Relaxed structures: Fm-3m LiF(100) on Immm Rb2PtS2(011)

11 cells of LiF(100) on 4 of Rb2PtS2(011), with [013] along [11-1]; the film is strained by +2.6% and +0.0% in the plane and −0.6% along its normal. The learned potential PET-MAD placed the film on the substrate, for up to three pairs of terminations. DFT then relaxed up to 6 Å on each side of the interface, with the rest of the substrate held and the rest of the film rigid, and the same atoms of each slab alone.

The interface (99 F, 99 Li, 16 Pt, 32 Rb and 32 S atoms), relaxed in r2SCAN+rVV10:
278
Lattice="1.8208 6.0955 0 -12.7452 6.0955 0 0 0 53.76" pbc="T T F"
Rb -0.003 1.667 7.106
Rb -9.106 7.762 7.106
Rb -5.465 7.762 7.106
Rb -1.823 7.762 7.106
S -9.109 4.385 7.612
S -5.467 4.385 7.612
S -1.826 4.385 7.612
S -10.929 10.48 7.612
Pt -10.931 5.28 8.844
Pt -7.289 5.28 8.844
Pt -3.648 5.28 8.844
Pt -0.006 5.28 8.844
S -0.006 0.124 10.051
S -9.11 6.22 10.051
S -5.468 6.22 10.051
S -1.827 6.22 10.051
Rb -5.466 2.886 10.67
Rb -1.824 2.886 10.67
Rb -10.928 8.981 10.67
Rb -7.287 8.981 10.67
Rb -10.924 5.963 12.872
Rb -7.283 5.963 12.872
Rb -3.642 5.963 12.872
Rb 0 5.963 12.872
S -3.641 2.629 13.444
S 0 2.629 13.444
S -9.104 8.724 13.444
S -5.462 8.725 13.444
Pt -5.462 3.538 14.67
Pt -1.821 3.538 14.67
Pt -10.924 9.634 14.67
Pt -7.283 9.634 14.67
S -7.283 4.448 15.896
S -3.642 4.448 15.896
S 0 4.448 15.896
S -9.104 10.543 15.896
Rb 0 1.114 16.468
Rb -9.104 7.21 16.468
Rb -5.462 7.21 16.468
Rb -1.821 7.21 16.468
Rb -5.462 4.194 18.705
Rb -1.821 4.194 18.705
Rb -10.924 10.289 18.705
Rb -7.283 10.289 18.705
S -10.925 6.955 19.277
S -7.283 6.955 19.277
S -3.641 6.955 19.277
S 0 6.955 19.277
Pt -3.641 1.769 20.503
Pt 0 1.769 20.503
Pt -9.104 7.865 20.503
Pt -5.462 7.865 20.503
S -5.462 2.679 21.729
S -1.821 2.679 21.729
S -10.924 8.774 21.729
S -7.283 8.774 21.729
Rb -10.924 5.44 22.301
Rb -7.283 5.44 22.301
Rb -3.641 5.441 22.301
Rb 0 5.441 22.301
Rb -3.638 2.417 24.529
Rb 0.005 2.427 24.522
Rb -9.108 8.523 24.522
Rb -5.465 8.514 24.523
S -9.109 5.213 25.104
S -5.46 5.211 25.117
S -1.815 5.208 25.122
S -10.927 11.314 25.099
Pt -10.927 6.115 26.348
Pt -7.288 6.103 26.358
Pt -3.639 6.094 26.374
Pt 0.005 6.109 26.363
S 0.01 0.909 27.614
S -5.471 6.949 27.624
S -9.122 6.984 27.61
S -1.802 6.957 27.64
Rb -5.482 3.571 27.996
Rb -1.82 3.6 28.037
Rb -10.916 9.744 28.024
Rb -7.288 9.694 28.014
Li 0.089 0.88 30.438
Li -0.944 6.491 30.536
Li -9.796 7.5 30.626
F -1.574 2.076 30.707
F -7.668 3.693 30.682
F -4.871 4.242 30.735
F -2.07 4.773 30.73
F 0.755 5.305 30.709
F -11.456 8.711 30.695
F -8.642 9.263 30.684
Li -6.498 5.424 30.836
F -10.979 5.882 30.781
Li -3.712 5.957 30.765
F -2.591 7.613 30.844
Li -3.247 3.11 30.94
Li -0.375 3.69 30.927
Li -9.312 4.869 30.907
F -8.146 6.455 30.875
F -5.362 7.032 30.928
Li -7.013 8.065 30.881
Li -4.252 8.625 30.949
Li -10.291 10.381 30.938
Li -1.544 1.986 32.738
Li 0.758 5.404 32.737
Li -11.487 8.635 32.737
F 0.096 0.926 32.758
F -3.206 3.145 32.802
Li -7.681 3.704 32.814
F -0.39 3.69 32.78
Li -4.861 4.264 32.798
F -9.334 4.793 32.795
Li -2.04 4.83 32.762
F -6.521 5.339 32.804
F -3.699 5.897 32.792
Li -11.005 5.958 32.758
Li -8.186 6.478 32.805
F -0.889 6.462 32.759
Li -5.357 7.003 32.831
Li -2.534 7.544 32.791
F -9.828 7.584 32.768
F -7.021 8.154 32.804
F -4.209 8.705 32.826
Li -8.684 9.22 32.783
F -10.324 10.341 32.788
Li 0.096 0.926 34.764
F -1.553 2.029 34.76
Li -3.196 3.139 34.767
F -7.682 3.699 34.78
Li -0.391 3.691 34.756
F -4.86 4.253 34.776
Li -9.35 4.805 34.774
F -2.043 4.805 34.764
Li -6.524 5.353 34.782
F 0.765 5.36 34.759
F -10.989 5.917 34.76
Li -3.696 5.904 34.777
F -8.177 6.47 34.769
Li -0.883 6.463 34.766
F -5.362 7.019 34.775
Li -9.841 7.579 34.769
F -2.545 7.57 34.768
Li -7.023 8.135 34.781
F -11.486 8.68 34.76
Li -4.195 8.686 34.781
F -8.676 9.238 34.77
Li -10.339 10.347 34.76
F 0.101 0.925 36.746
Li -1.554 2.034 36.746
F -3.209 3.142 36.746
Li -7.678 3.696 36.746
F -0.395 3.696 36.746
Li -4.864 4.25 36.746
F -9.334 4.804 36.746
Li -2.051 4.804 36.746
F -6.52 5.358 36.746
Li 0.763 5.358 36.746
Li -10.989 5.912 36.746
F -3.706 5.912 36.746
Li -8.175 6.467 36.746
F -0.892 6.467 36.746
Li -5.361 7.021 36.746
F -9.83 7.575 36.746
Li -2.547 7.575 36.746
F -7.016 8.129 36.746
Li -11.485 8.683 36.746
F -4.202 8.683 36.746
Li -8.672 9.237 36.746
F -10.327 10.345 36.746
Li 0.101 0.925 38.718
F -1.554 2.034 38.718
Li -3.209 3.142 38.718
F -7.678 3.696 38.718
Li -0.395 3.696 38.718
F -4.864 4.25 38.718
Li -9.334 4.804 38.718
F -2.051 4.804 38.718
Li -6.52 5.358 38.718
F 0.763 5.358 38.718
F -10.989 5.912 38.718
Li -3.706 5.912 38.718
F -8.175 6.467 38.718
Li -0.892 6.467 38.718
F -5.361 7.021 38.718
Li -9.83 7.575 38.718
F -2.547 7.575 38.718
Li -7.016 8.129 38.718
F -11.485 8.683 38.718
Li -4.202 8.683 38.718
F -8.672 9.237 38.718
Li -10.327 10.345 38.718
F 0.101 0.925 40.689
Li -1.554 2.034 40.689
F -3.209 3.142 40.689
Li -7.678 3.696 40.689
F -0.395 3.696 40.689
Li -4.864 4.25 40.689
F -9.334 4.804 40.689
Li -2.051 4.804 40.689
F -6.52 5.358 40.689
Li 0.763 5.358 40.689
Li -10.989 5.912 40.689
F -3.706 5.912 40.689
Li -8.175 6.467 40.689
F -0.892 6.467 40.689
Li -5.361 7.021 40.689
F -9.83 7.575 40.689
Li -2.547 7.575 40.689
F -7.016 8.129 40.689
Li -11.485 8.683 40.689
F -4.202 8.683 40.689
Li -8.672 9.237 40.689
F -10.327 10.345 40.689
Li 0.101 0.925 42.66
F -1.554 2.034 42.66
Li -3.209 3.142 42.66
F -7.678 3.696 42.66
Li -0.395 3.696 42.66
F -4.864 4.25 42.66
Li -9.334 4.804 42.66
F -2.051 4.804 42.66
Li -6.52 5.358 42.66
F 0.763 5.358 42.66
F -10.989 5.912 42.66
Li -3.706 5.912 42.66
F -8.175 6.467 42.66
Li -0.892 6.467 42.66
F -5.361 7.021 42.66
Li -9.83 7.575 42.66
F -2.547 7.575 42.66
Li -7.016 8.129 42.66
F -11.485 8.683 42.66
Li -4.202 8.683 42.66
F -8.672 9.237 42.66
Li -10.327 10.345 42.66
F 0.103 0.924 44.633
Li -1.549 2.036 44.645
F -3.208 3.141 44.633
Li -7.674 3.699 44.645
F -0.394 3.695 44.633
Li -4.86 4.253 44.645
F -9.332 4.803 44.633
Li -2.046 4.807 44.645
F -6.518 5.357 44.633
Li 0.768 5.361 44.645
Li -10.984 5.915 44.645
F -3.704 5.912 44.633
Li -8.17 6.469 44.645
F -0.89 6.466 44.633
Li -5.356 7.024 44.645
F -9.829 7.574 44.633
Li -2.542 7.578 44.645
F -7.015 8.128 44.633
Li -11.481 8.686 44.645
F -4.201 8.682 44.633
Li -8.667 9.24 44.645
F -10.325 10.345 44.633
Li 0.102 0.923 46.565
F -1.55 2.033 46.646
Li -3.208 3.14 46.565
F -7.674 3.696 46.646
Li -0.394 3.694 46.565
F -4.86 4.25 46.646
Li -9.333 4.802 46.565
F -2.047 4.804 46.646
Li -6.519 5.356 46.565
F 0.767 5.358 46.646
F -10.985 5.912 46.646
Li -3.705 5.91 46.565
F -8.171 6.466 46.646
Li -0.891 6.465 46.565
F -5.357 7.02 46.646
Li -9.829 7.573 46.565
F -2.543 7.575 46.646
Li -7.015 8.127 46.565
F -11.481 8.683 46.646
Li -4.201 8.681 46.565
F -8.667 9.237 46.646
Li -10.326 10.344 46.565

The strained slab of Fm-3m LiF(100) alone (99 F and 99 Li atoms), relaxed in r2SCAN+rVV10:
198
Lattice="1.8208 6.0955 0 -12.7452 6.0955 0 0 0 30.24" pbc="T T F"
F -1.552 2.033 7.207
F -7.676 3.696 7.208
F -4.862 4.25 7.207
F -2.048 4.805 7.207
F 0.765 5.357 7.207
F -10.987 5.913 7.207
F -8.173 6.467 7.207
F -5.36 7.021 7.208
F -2.546 7.575 7.207
F -11.482 8.684 7.207
F -8.669 9.238 7.207
Li 0.101 0.924 7.266
Li -3.207 3.14 7.266
Li -0.391 3.699 7.266
Li -9.333 4.802 7.266
Li -6.521 5.356 7.267
Li -3.704 5.91 7.266
Li -0.893 6.466 7.266
Li -9.83 7.572 7.266
Li -7.016 8.126 7.267
Li -4.201 8.681 7.267
Li -10.325 10.342 7.266
F 0.103 0.926 9.204
Li -1.555 2.033 9.191
F -3.207 3.142 9.204
Li -7.679 3.694 9.192
F -0.393 3.697 9.204
Li -4.865 4.25 9.193
F -9.332 4.804 9.205
Li -2.05 4.804 9.193
F -6.518 5.359 9.205
Li 0.763 5.357 9.192
Li -10.99 5.911 9.192
F -3.704 5.913 9.205
Li -8.175 6.466 9.195
F -0.89 6.467 9.204
Li -5.361 7.019 9.191
F -9.828 7.576 9.205
Li -2.547 7.574 9.193
F -7.015 8.13 9.205
Li -11.486 8.68 9.192
F -4.2 8.684 9.205
Li -8.673 9.236 9.192
F -10.325 10.346 9.204
Li 0.1 0.924 11.177
F -1.552 2.035 11.176
Li -3.21 3.141 11.176
F -7.677 3.697 11.177
Li -0.397 3.694 11.177
F -4.863 4.251 11.177
Li -9.336 4.804 11.178
F -2.049 4.805 11.177
Li -6.52 5.358 11.178
F 0.765 5.359 11.177
F -10.988 5.914 11.177
Li -3.708 5.911 11.178
F -8.174 6.468 11.177
Li -0.893 6.465 11.177
F -5.36 7.021 11.177
Li -9.831 7.576 11.178
F -2.545 7.576 11.177
Li -7.017 8.129 11.178
F -11.484 8.684 11.177
Li -4.204 8.682 11.177
F -8.671 9.238 11.177
Li -10.329 10.345 11.177
F 0.102 0.927 13.152
Li -1.554 2.035 13.152
F -3.209 3.143 13.152
Li -7.678 3.697 13.152
F -0.395 3.697 13.152
Li -4.864 4.251 13.152
F -9.333 4.806 13.152
Li -2.05 4.806 13.152
F -6.519 5.36 13.152
Li 0.764 5.36 13.152
Li -10.988 5.914 13.152
F -3.705 5.914 13.152
Li -8.175 6.468 13.152
F -0.892 6.468 13.152
Li -5.361 7.022 13.152
F -9.83 7.576 13.152
Li -2.547 7.576 13.152
F -7.016 8.13 13.152
Li -11.485 8.684 13.152
F -4.202 8.684 13.152
Li -8.671 9.239 13.152
F -10.326 10.347 13.152
Li 0.102 0.927 15.123
F -1.554 2.035 15.123
Li -3.209 3.143 15.123
F -7.678 3.697 15.123
Li -0.395 3.697 15.123
F -4.864 4.251 15.123
Li -9.333 4.806 15.123
F -2.05 4.806 15.123
Li -6.519 5.36 15.123
F 0.764 5.36 15.123
F -10.988 5.914 15.123
Li -3.705 5.914 15.123
F -8.175 6.468 15.123
Li -0.892 6.468 15.123
F -5.361 7.022 15.123
Li -9.83 7.576 15.123
F -2.547 7.576 15.123
Li -7.016 8.13 15.123
F -11.485 8.684 15.123
Li -4.202 8.684 15.123
F -8.671 9.239 15.123
Li -10.326 10.347 15.123
F 0.102 0.927 17.094
Li -1.554 2.035 17.094
F -3.209 3.143 17.094
Li -7.678 3.697 17.094
F -0.395 3.697 17.094
Li -4.864 4.251 17.094
F -9.333 4.806 17.094
Li -2.05 4.806 17.094
F -6.519 5.36 17.094
Li 0.764 5.36 17.094
Li -10.988 5.914 17.094
F -3.705 5.914 17.094
Li -8.175 6.468 17.094
F -0.892 6.468 17.094
Li -5.361 7.022 17.094
F -9.83 7.576 17.094
Li -2.547 7.576 17.094
F -7.016 8.13 17.094
Li -11.485 8.684 17.094
F -4.202 8.684 17.094
Li -8.671 9.239 17.094
F -10.326 10.347 17.094
Li 0.102 0.927 19.065
F -1.554 2.035 19.065
Li -3.209 3.143 19.065
F -7.678 3.697 19.065
Li -0.395 3.697 19.065
F -4.864 4.251 19.065
Li -9.333 4.806 19.065
F -2.05 4.806 19.065
Li -6.519 5.36 19.065
F 0.764 5.36 19.065
F -10.988 5.914 19.065
Li -3.705 5.914 19.065
F -8.175 6.468 19.065
Li -0.892 6.468 19.065
F -5.361 7.022 19.065
Li -9.83 7.576 19.065
F -2.547 7.576 19.065
Li -7.016 8.13 19.065
F -11.485 8.684 19.065
Li -4.202 8.684 19.065
F -8.671 9.239 19.065
Li -10.326 10.347 19.065
F 0.103 0.926 21.039
F -3.207 3.142 21.039
F -0.393 3.696 21.039
F -9.331 4.805 21.039
F -6.518 5.359 21.039
F -3.704 5.913 21.039
F -0.89 6.467 21.039
F -9.828 7.575 21.039
F -7.014 8.129 21.039
F -4.2 8.684 21.039
F -10.325 10.346 21.039
Li -1.549 2.038 21.051
Li -7.673 3.7 21.051
Li -4.859 4.254 21.051
Li -2.045 4.808 21.051
Li 0.768 5.363 21.051
Li -10.984 5.917 21.051
Li -8.17 6.471 21.051
Li -5.356 7.025 21.051
Li -2.542 7.579 21.051
Li -11.48 8.687 21.051
Li -8.666 9.242 21.051
Li 0.102 0.925 22.971
Li -3.208 3.141 22.971
Li -0.394 3.695 22.971
Li -9.332 4.804 22.971
Li -6.518 5.358 22.971
Li -3.705 5.912 22.971
Li -0.891 6.466 22.971
Li -9.829 7.574 22.971
Li -7.015 8.128 22.971
Li -4.201 8.682 22.971
Li -10.325 10.345 22.971
F -1.55 2.035 23.051
F -7.674 3.697 23.051
F -4.86 4.251 23.051
F -2.046 4.805 23.051
F 0.768 5.359 23.051
F -10.984 5.914 23.051
F -8.17 6.468 23.051
F -5.357 7.022 23.051
F -2.543 7.576 23.051
F -11.481 8.684 23.051
F -8.667 9.238 23.051
